Relaxed surfaces of NBeIn4Zr30Bi18 (P31m)

Miller indices refer to the conventional cell with roughly a = 8.8 Å, c = 17.8 Å. A slab's termination, or an adsorbate's site, needn't be the most stable one. Unless it was free, the lattice is the bulk crystal's, which may come from another functional.

A (0001) slab (1 Be, 18 Bi, 4 In, 1 N and 30 Zr atoms), relaxed in PBEsol with the first 27 atoms held:
54
Lattice="8.7568 0 0 -4.3784 7.5836 0 0 0 31.3287" pbc="T T F"
Zr 4.378 2.528 12.008
Zr 0 5.056 12.008
Be 0 0 12.23
Zr 6.374 0 13.34
Zr 1.192 2.064 13.34
Zr -3.187 5.52 13.34
Bi 3.352 0 13.443
Bi -1.676 2.903 13.443
Bi 2.703 4.681 13.443
In 0 0 14.876
Zr 4.378 2.528 14.933
Zr 0 5.056 14.933
Zr 2.45 0 16.401
Bi 5.409 0 16.379
Zr -1.225 2.122 16.401
Bi 1.674 2.899 16.379
Bi -2.705 4.685 16.379
Zr 3.153 5.462 16.401
In 0 0 17.884
Zr 4.378 2.528 17.889
Zr 0 5.056 17.889
Bi 3.374 0 19.379
Zr 6.316 0 19.389
Zr 1.22 2.114 19.389
Bi -1.687 2.922 19.379
Bi 2.692 4.662 19.379
Zr -3.158 5.47 19.389
Bi 3.431 0 7.461
Bi -1.715 2.971 7.461
Bi 2.663 4.612 7.461
Zr 6.889 0 8.052
Zr 0.934 1.618 8.052
Zr -3.444 5.966 8.052
Zr 4.378 2.528 8.931
Zr 0 5.056 8.931
N 0 0 9.253
Zr 1.93 0 10.508
Bi 5.167 0 10.518
Zr -0.965 1.672 10.508
Bi 1.795 3.109 10.518
Bi -2.583 4.475 10.518
Zr 3.413 5.912 10.508
In 0 0 20.949
Zr 4.378 2.528 20.863
Zr 0 5.056 20.863
Zr 2.575 0 22.212
Zr -1.287 2.23 22.212
Zr 3.091 5.354 22.212
Bi 5.54 0 22.716
Bi 1.608 2.786 22.716
Bi -2.77 4.798 22.716
Zr 4.378 2.528 23.618
Zr 0 5.056 23.618
In 0 0 24.228

A (0001) slab (1 Be, 18 Bi, 4 In, 1 N and 30 Zr atoms), relaxed in PBEsol with the first 33 atoms held:
54
Lattice="8.7568 0 0 -4.3784 7.5836 0 0 0 32.8205" pbc="T T F"
Zr 1.898 0 11.936
Zr -0.949 1.644 11.936
Zr 3.43 5.94 11.936
Bi 5.189 0 12.026
Bi 1.784 3.09 12.026
Bi -2.594 4.493 12.026
Zr 4.378 2.528 13.5
Zr 0 5.056 13.5
Be 0 0 13.722
Zr 6.374 0 14.832
Zr 1.192 2.064 14.832
Zr -3.187 5.52 14.832
Bi 3.352 0 14.935
Bi -1.676 2.903 14.935
Bi 2.703 4.681 14.935
In 0 0 16.368
Zr 4.378 2.528 16.424
Zr 0 5.056 16.424
Zr 2.45 0 17.892
Bi 5.409 0 17.871
Zr -1.225 2.122 17.892
Bi 1.674 2.899 17.871
Bi -2.705 4.685 17.871
Zr 3.153 5.462 17.892
In 0 0 19.376
Zr 4.378 2.528 19.381
Zr 0 5.056 19.381
Bi 3.374 0 20.871
Zr 6.316 0 20.881
Zr 1.22 2.114 20.881
Bi -1.687 2.922 20.871
Bi 2.692 4.662 20.871
Zr -3.158 5.47 20.881
Zr 4.378 2.528 7.822
Bi -1.678 3.039 8.746
Bi 2.586 4.611 8.746
Bi -0.908 7.517 8.746
Zr 6.844 0.028 9.489
Zr 0.98 1.643 9.489
Zr 5.311 5.913 9.489
Zr 0 5.056 10.443
Zr 4.378 2.528 10.552
N 0 0 10.66
Zr 0 5.056 22.327
In 0 0 22.371
Zr 4.378 2.528 22.461
Zr -1.132 2.199 23.677
Zr 3.041 5.504 23.677
Zr -1.908 7.465 23.677
Bi 5.401 0.107 24.123
Bi 1.77 2.852 24.123
Bi 5.964 4.624 24.123
Zr 0 5.056 25.049
In 0 0 25.6

A (10-10) slab (2 Be, 36 Bi, 8 In, 2 N and 60 Zr atoms), relaxed in PBEsol:
108
Lattice="8.7568 0 0 0 17.8205 0 0 0 28.764" pbc="T T F"
Bi 6.194 1.514 7.494
Bi 2.602 4.366 7.502
Bi 6.159 7.323 7.492
Bi 2.589 10.329 7.473
Bi 6.203 13.356 7.498
Bi 2.55 16.402 7.552
Zr 0.024 2.965 8.238
Zr 0.002 5.883 8.247
Zr 8.748 8.857 8.234
Zr 8.743 0.029 8.302
Zr 3.02 7.371 8.336
Zr 5.818 10.346 8.34
Zr 0.026 11.86 8.273
Zr 2.997 13.279 8.262
Zr 8.752 14.841 8.257
Zr 5.585 4.297 8.525
Zr 5.283 16.885 9.017
Zr 3.398 1.519 9.066
In 4.392 8.879 10.401
In 4.396 11.842 10.395
In 4.371 14.654 10.428
In 4.366 5.918 10.492
Be 4.393 3.286 10.606
Zr 1.991 4.335 10.563
Bi 1.076 7.371 10.643
Zr 6.858 7.412 10.578
Zr 1.938 10.374 10.588
Zr 6.921 13.305 10.596
Bi 1.148 13.426 10.642
N 4.35 0.179 10.687
Bi 0.817 1.53 10.712
Zr 6.289 1.516 10.65
Bi 7.704 4.445 10.656
Bi 7.741 10.362 10.656
Bi 7.811 16.309 10.676
Zr 2.341 16.698 10.67
Zr 3.432 1.481 12.293
Zr 5.297 16.686 12.33
Zr 5.546 4.395 12.663
Zr 3.208 7.455 12.693
Zr 5.551 10.382 12.653
Zr 3.209 13.333 12.748
Zr 0.015 8.898 13.148
Zr 0.022 11.89 13.139
Zr 0.025 14.824 13.145
Zr 8.749 0.007 13.181
Zr 8.739 3.03 13.166
Zr 0.006 5.948 13.155
Bi 6.066 13.386 13.448
Bi 2.689 4.482 13.473
Bi 6.08 7.405 13.487
Bi 2.684 10.397 13.527
Bi 6.16 1.55 13.683
Bi 2.603 16.298 13.656
Bi 1.781 1.55 15.081
Bi 6.981 16.298 15.108
Bi 7.063 10.397 15.237
Bi 7.068 4.482 15.291
Bi 1.702 7.405 15.277
Bi 1.688 13.386 15.315
Zr 4.37 0.007 15.583
Zr 4.36 3.03 15.597
Zr 4.384 5.948 15.609
Zr 4.394 8.898 15.616
Zr 4.401 11.89 15.625
Zr 4.403 14.824 15.619
Zr 7.587 13.333 16.016
Zr 1.168 4.395 16.101
Zr 7.586 7.455 16.071
Zr 1.173 10.382 16.111
Zr 0.919 16.686 16.433
Zr 7.81 1.481 16.471
N 8.729 0.179 18.077
Zr 1.91 1.516 18.114
Bi 5.196 1.53 18.052
Bi 3.325 4.445 18.108
Bi 5.454 7.371 18.121
Bi 3.362 10.362 18.108
Bi 5.526 13.426 18.122
Bi 3.432 16.309 18.088
Zr 6.719 16.698 18.094
Be 0.015 3.286 18.158
Zr 6.369 4.335 18.201
Zr 2.48 7.412 18.186
Zr 6.316 10.374 18.176
Zr 2.542 13.305 18.168
In 8.745 5.918 18.272
In 8.749 14.654 18.335
In 0.013 8.879 18.363
In 0.018 11.842 18.369
Zr 7.777 1.519 19.698
Zr 0.905 16.885 19.747
Zr 1.207 4.297 20.239
Zr 7.398 7.371 20.428
Zr 1.44 10.346 20.424
Zr 4.365 0.029 20.462
Zr 4.403 2.965 20.526
Zr 4.38 5.883 20.517
Zr 4.369 8.857 20.53
Zr 4.404 11.86 20.491
Zr 7.376 13.279 20.502
Zr 4.374 14.841 20.507
Bi 6.929 16.402 21.212
Bi 1.816 1.514 21.27
Bi 6.981 4.366 21.262
Bi 1.781 7.323 21.272
Bi 6.968 10.329 21.291
Bi 1.824 13.356 21.266

A (10-11) slab (2 Be, 36 Bi, 8 In, 2 N and 60 Zr atoms), relaxed in PBEsol with the first 54 atoms held:
108
Lattice="8.7568 0 0 4.3784 19.367 0 0 0 30.3122" pbc="T T F"
Zr 5.599 7.418 11.945
Zr 7.808 17.083 11.899
Bi 7.001 13.827 12.032
In 4.378 2.438 12.122
Zr 8.757 8.951 12.147
Zr 4.378 15.419 12.152
Bi 6.026 10.482 12.445
Bi 1.031 3.821 12.711
Zr 6.828 3.84 12.719
Zr 3.12 10.166 13.043
In 4.378 5.205 13.3
Zr 8.757 11.665 13.302
Bi 10.541 16.599 13.265
Zr 4.378 18.176 13.325
Zr 5.57 0.216 13.42
Bi 11.38 13.238 13.414
Zr 1.938 6.59 13.889
Bi 7.752 6.581 13.885
Bi 7.081 19.349 14.232
Zr 8.757 1.5 14.47
In 4.378 7.956 14.471
Zr 8.757 14.429 14.478
Bi 6.163 16.05 14.556
Zr 3.153 3.009 14.672
Zr 5.369 13.088 14.791
Zr 6.894 9.313 15.048
Bi 9.84 9.365 15.07
Bi 6.052 2.686 15.378
Zr 8.757 4.22 15.628
In 4.378 10.558 15.578
Zr 8.757 17.186 15.651
Zr 5.599 5.763 15.834
Zr 12.186 15.401 15.853
Bi 11.459 18.653 15.868
Bi 7.889 12.048 16.212
Zr 11.155 12.417 16.369
Bi 2.692 5.437 16.574
Zr 5.57 18.23 16.6
Zr 4.378 0.51 16.796
Zr 8.757 6.971 16.799
N 4.378 13.543 16.848
Bi 1.674 1.986 17.021
Zr 3.12 8.46 17.053
Zr 6.276 14.757 17.365
Bi 9.567 14.84 17.4
Zr 7.532 1.702 17.745
Bi 6.026 8.247 17.696
Zr 5.369 11.745 17.947
Zr 4.378 3.23 17.954
Zr 8.757 9.685 17.954
Be 4.378 16.4 18.064
Bi 7.07 4.755 18.175
Zr 10.752 17.422 18.499
Bi 7.73 17.517 18.539
Bi 10.563 18.932 7.566
Zr 4.4 17.347 7.852
In 8.608 13.364 8.203
Zr 9.663 16.109 8.207
Bi 2.604 2.256 8.717
Zr 8.768 0.647 8.781
Bi 3.496 14.77 9.085
Zr 7.785 18.483 9.056
Bi 7.15 8.507 9.522
Zr 6.869 15.409 9.463
Zr 5.553 1.734 9.627
Zr 8.748 3.34 9.929
Bi 6.098 4.894 9.869
N 8.774 16.564 10.028
Zr 4.442 9.875 10.117
Zr 7.476 11.532 10.109
Bi 10.369 11.339 10.453
Bi 5.221 17.773 10.543
Zr 10.699 17.804 10.507
Zr 3.083 4.616 10.708
Zr 8.673 6.177 11.029
Bi 2.568 7.668 10.981
Zr 4.394 12.654 11.049
Zr 9.767 14.657 10.973
Be 4.378 0.03 11.154
Zr 1.982 1.048 11.516
Bi 7.715 1.109 11.601
Zr 3.43 14.175 18.836
Zr 1.174 4.459 19.044
Zr 4.344 5.996 19.078
Zr 8.674 12.43 19.068
In 4.368 18.825 19.135
Bi 2.613 11.03 19.218
Bi 10.359 7.618 19.503
Bi 5.44 0.837 19.628
Zr 2.443 0.841 19.749
Zr 7.538 7.057 20.071
Zr 4.462 8.735 20.155
Zr 8.738 15.194 20.198
Bi 6.13 13.658 20.289
In 8.673 2.171 20.419
Bi 7.034 10.261 20.425
Zr 5.535 16.583 20.375
Bi 3.428 3.522 20.777
Zr 6.314 3.649 20.768
Bi 11.358 16.143 21.305
Zr 8.775 17.861 21.28
Zr 11.782 19.179 21.627
Zr 2.515 6.061 21.697
Bi 5.41 6.487 22.027
In 8.654 4.952 22.092
Zr 4.324 1.124 22.378
Bi 6.118 18.801 22.5
Zr 1.518 2.421 22.623

A (10-12) slab (2 Be, 36 Bi, 8 In, 2 N and 60 Zr atoms), relaxed in PBEsol with the first 42 atoms held:
108
Lattice="8.7568 0 0 0 23.4012 0 0 0 27.7582" pbc="T T F"
Zr 0 0.216 12.01
In 4.378 4.127 12.019
Zr 0 8.016 12.009
Zr 4.378 11.942 12.031
Zr 4.378 19.727 12.018
Be 0 16.031 12.192
Zr 7.808 13.606 12.286
Bi 2.623 9.484 12.586
Zr 5.599 1.627 12.666
Bi 1.674 21.069 12.673
Zr 6.374 16.876 12.911
Zr 6.894 5.25 12.974
Bi 1.084 5.293 13.011
Bi 3.352 16.954 12.978
Bi 2.692 1.095 13.275
Zr 7.532 20.582 13.279
Bi 1.784 12.736 13.446
Zr 0 2.493 13.947
In 4.378 6.28 13.851
Zr 5.369 8.93 13.855
In 0 18.046 13.907
Zr 4.378 21.979 13.935
Zr 0 10.303 13.956
Zr 4.378 14.223 13.973
Bi 6.163 11.827 14.514
Zr 1.192 15.539 14.483
Zr 3.12 3.838 14.634
Bi 7.07 23.368 14.6
Bi 7.889 7.513 14.901
Zr 2.45 19.207 14.895
Bi 5.409 19.19 14.881
Bi 6.026 3.443 15.184
Zr 2.398 7.819 15.161
Bi 7.081 15.073 15.188
Zr 1.22 22.852 15.222
Zr 3.43 10.821 15.558
Zr 4.378 0.854 15.872
Zr 0 4.739 15.859
Zr 0 12.585 15.898
Zr 4.378 16.45 15.868
In 0 20.336 15.856
N 4.378 8.751 15.954
Bi 7.151 6.077 7.481
In 8.553 11.102 7.646
Zr 8.588 3.561 8.398
Zr 4.458 7.202 8.482
Zr 0.922 13.703 8.46
Zr 4.299 15.033 8.47
Bi 2.625 4.811 8.65
Bi 1.753 16.592 8.674
Zr 7.45 8.786 8.946
Bi 3.526 12.192 8.902
Bi 1.015 0.668 9.013
Bi 1.607 8.555 9.166
In 4.185 1.899 9.356
Bi 2.81 20.086 9.371
Zr 6.844 0.958 9.486
Zr 6.867 12.71 9.462
Zr 5.709 4.457 9.577
Zr 7.811 15.723 9.945
Zr 4.319 17.448 10.145
Zr 0.029 5.819 10.164
Zr 4.396 9.624 10.157
Zr 0.105 21.341 10.181
N 0.028 13.627 10.342
Bi 7.014 18.81 10.49
Zr 1.018 11.541 10.669
Zr 3.159 22.896 10.739
Zr 1.948 2.994 11.05
Bi 6.012 7.195 10.993
Bi 7.777 3.082 11.196
Zr 3.05 6.655 11.209
Zr 1.951 14.687 11.158
Bi 5.209 14.705 11.153
Bi 6.005 22.191 11.169
Zr 1.162 18.228 11.252
Bi 7.014 10.478 11.449
Zr 5.409 6.582 16.441
Bi 2.759 13.888 16.424
Zr 7.491 17.802 16.52
Bi 1.611 2.278 16.717
Bi 3.471 21.392 16.723
Zr 6.316 9.74 16.769
Bi 0.806 9.849 16.834
Zr 6.382 21.478 16.814
Zr 7.517 1.659 17.096
Zr 5.601 13.258 17.238
Bi 1.709 17.418 17.421
Bi 2.627 5.643 17.473
Zr 4.476 3.177 17.677
Zr 8.701 7.052 17.739
Zr 0.117 14.891 17.659
Zr 4.503 18.659 17.666
Zr 3.462 8.722 17.924
Be 4.401 11.117 17.945
Zr 1.338 20.253 18.235
Zr 2.464 0.118 18.371
Bi 7.068 4.538 18.4
Zr 2.073 12.018 18.462
In 8.5 22.632 18.535
Bi 6.103 16.153 18.604
Bi 5.39 0.476 18.813
Zr 3.334 15.37 18.831
Bi 7.959 12.536 19.093
Bi 6.059 7.714 19.212
Zr 8.423 9.514 19.472
Zr 5.873 10.607 19.756
In 4.28 12.946 20.111
